Relaxed crystal structures

Ba2CrO5 (C2/m), relaxed in r2SCAN:
{"group": "C2/m", "cell": {"a": 14.453, "b": 5.946, "c": 7.532, "beta": 116.21}, "sites": [["Ba", "4i", 0.0142, 0, 0.2659], ["Ba", "4i", 0.3477, 0, 0.8836], ["Cr", "4i", 0.3315, 0, 0.3524], ["O", "4g", 0, 0.2473, 0], ["O", "4i", 0.2156, 0, 0.3413], ["O", "4i", 0.4156, 0, 0.5848], ["O", "8j", 0.1552, 0.2732, 0.7614]]}

Ba12Sm4Co5Al3O30 (P1), relaxed in r2SCAN:
{"group": "P1", "cell": {"a": 7.001, "b": 11.638, "c": 11.606, "alpha": 119.24, "beta": 90.35, "gamma": 90.79}, "sites": [["Ba", "1a", 0, 0, 0], ["Ba", "1a", -0.0012, 0.4686, 0.9872], ["Ba", "1a", 0.1815, 0.488, 0.5036], ["Ba", "1a", 0.1734, 0.8117, 0.1702], ["Ba", "1a", 0.3279, 0.2997, 0.1225], ["Ba", "1a", 0.4758, 0.1694, 0.3432], ["Ba", "1a", 0.4965, 0.6488, 0.3485], ["Ba", "1a", 0.5024, 0.6396, 0.8147], ["Ba", "1a", 0.6596, 0.8252, 0.1647], ["Ba", "1a", 0.6795, 0.1566, 0.836], ["Ba", "1a", 0.8298, 0.7712, 0.6454], ["Ba", "1a", 0.9874, 0.9942, 0.5124], ["Sm", "1a", 0.3214, 0.2996, 0.6878], ["Sm", "1a", 0.3333, 0.8659, 0.6908], ["Sm", "1a", 0.8224, 0.3422, 0.644], ["Sm", "1a", 0.818, 0.3429, 0.2124], ["Co", "1a", -0.0096, 0.6455, 0.3488], ["Co", "1a", 0.0081, 0.6439, 0.8144], ["Co", "1a", 0.1341, 0.1542, 0.8298], ["Co", "1a", 0.6481, 0.4834, 0.5029], ["Co", "1a", 0.9784, 0.1767, 0.3487], ["Al", "1a", 0.489, 0.007, 0.5299], ["Al", "1a", 0.4981, 0.0019, 0.9933], ["Al", "1a", 0.5085, 0.4577, 0.9808], ["O", "1a", 0.0206, -0.0086, 0.7551], ["O", "1a", 0.0872, 0.2289, 0.2402], ["O", "1a", 0.1099, 0.4997, 0.2334], ["O", "1a", 0.1132, 0.2229, 0.5059], ["O", "1a", 0.1306, 0.4804, 0.7614], ["O", "1a", 0.1561, 0.752, 0.4966], ["O", "1a", 0.1584, 0.7473, 0.7759], ["O", "1a", 0.3117, 0.0754, 0.6539], ["O", "1a", 0.3293, 0.3276, 0.9071], ["O", "1a", 0.3375, 0.0574, 0.9104], ["O", "1a", 0.3798, 0.9425, 0.0873], ["O", "1a", 0.4122, 0.6154, 0.0599], ["O", "1a", 0.4065, 0.9263, 0.3666], ["O", "1a", 0.4914, 0.6423, 0.5805], ["O", "1a", 0.4947, 0.4014, 0.584], ["O", "1a", 0.5035, 0.4066, 0.3448], ["O", "1a", 0.5993, 0.903, 0.5788], ["O", "1a", 0.6217, 0.8836, 0.8574], ["O", "1a", 0.6262, 0.1496, 0.5646], ["O", "1a", 0.6339, 0.4197, 0.8347], ["O", "1a", 0.6492, 0.4255, 0.0888], ["O", "1a", 0.6468, 0.1394, 0.0995], ["O", "1a", 0.8007, 0.3177, 0.4219], ["O", "1a", 0.8248, 0.5533, 0.666], ["O", "1a", 0.817, 0.553, 0.4085], ["O", "1a", 0.903, 0.7078, 0.9732], ["O", "1a", 0.8693, 0.7496, 0.3], ["O", "1a", 0.921, 0.0043, 0.2674], ["O", "1a", 0.9838, 0.2352, 0.9954], ["O", "1a", 0.9937, 0.241, 0.7514]]}

Ba3CeCr2O9 (P-3m1), relaxed in r2SCAN:
{"group": "P-3m1", "cell": {"a": 5.742, "c": 7.114}, "sites": [["Ba", "1a", 0, 0, 0], ["Ba", "2d", "1/3", "2/3", 0.319], ["Ce", "1b", 0, 0, 0.5], ["Cr", "2d", "1/3", "2/3", 0.8474], ["O", "3e", 0.5, 0, 0], ["O", "6i", 0.1789, 0.8211, 0.6866]]}

Ba4CoNbO8 (Cmmm), relaxed in r2SCAN:
{"group": "Cmmm", "cell": {"a": 5.82, "b": 13.126, "c": 5.806}, "sites": [["Ba", "4i", 0, 0.3565, 0], ["Ba", "4j", 0, 0.1417, 0.5], ["Co", "2a", 0, 0, 0], ["Nb", "2c", 0.5, 0, 0.5], ["O", "4i", 0, 0.1458, 0], ["O", "4j", 0, 0.3457, 0.5], ["O", "8o", 0.2595, 0, 0.258]]}
